Relaxed structures: Fm-3m Au(110) on Pm-3m RbAu(110)

2 cells of Au(110) on 1 of RbAu(110), with [001] along [001]; the film is strained by −1.6% and −1.6% in the plane and +2.6% along its normal. The learned potential PET-MAD placed the film on the substrate, for up to three pairs of terminations. DFT then relaxed up to 6 Å on each side of the interface, with the rest of the substrate held and the rest of the film rigid, and the same atoms of each slab alone.

The interface (Au24Rb8), relaxed in r2SCAN+rVV10:
32
Lattice="4.0465 0 0 0 5.7226 0 0 0 46.08" pbc="T T F"
Rb 4.043 2.87 6.791
Au 2.016 0.012 6.973
Au 2.021 2.867 9.644
Rb 4.043 0.004 9.723
Au 2.023 0 12.528
Rb 0 2.861 12.528
Rb 0 0 15.389
Au 2.023 2.861 15.389
Au 2.023 0 18.251
Rb 0 2.861 18.251
Rb 0 0 21.112
Au 2.023 2.861 21.112
Rb 0.004 2.827 23.826
Au 2.027 5.502 24.215
Au 2.029 3.963 26.568
Rb 0.007 0.978 26.685
Au 2.032 2.572 28.917
Au 2.032 5.394 29.019
Au 0.009 1.13 30.332
Au 0.009 3.979 30.418
Au 2.032 2.526 31.88
Au 2.032 5.413 31.927
Au 0.009 1.111 33.383
Au 0.009 3.962 33.383
Au 2.032 2.538 34.883
Au 2.032 5.4 34.883
Au 0.008 1.11 36.35
Au 0.008 3.971 36.35
Au 2.033 2.538 37.939
Au 2.033 5.399 37.939
Au 0.012 1.107 39.272
Au 0.012 3.968 39.272

The strained slab of Fm-3m Au(110) alone (Au16), relaxed in r2SCAN+rVV10:
16
Lattice="4.0465 0 0 0 5.7226 0 0 0 24" pbc="T T F"
Au 2.034 2.533 6.901
Au 2.034 5.394 6.901
Au 0.011 1.102 8.227
Au 0.011 3.963 8.227
Au 2.034 2.532 9.802
Au 2.034 5.394 9.802
Au 0.01 1.101 11.246
Au 0.01 3.963 11.246
Au 2.033 2.532 12.758
Au 2.033 5.394 12.758
Au 0.009 1.103 14.226
Au 0.009 3.965 14.226
Au 2.034 2.532 15.814
Au 2.034 5.393 15.814
Au 0.013 1.101 17.148
Au 0.013 3.962 17.148
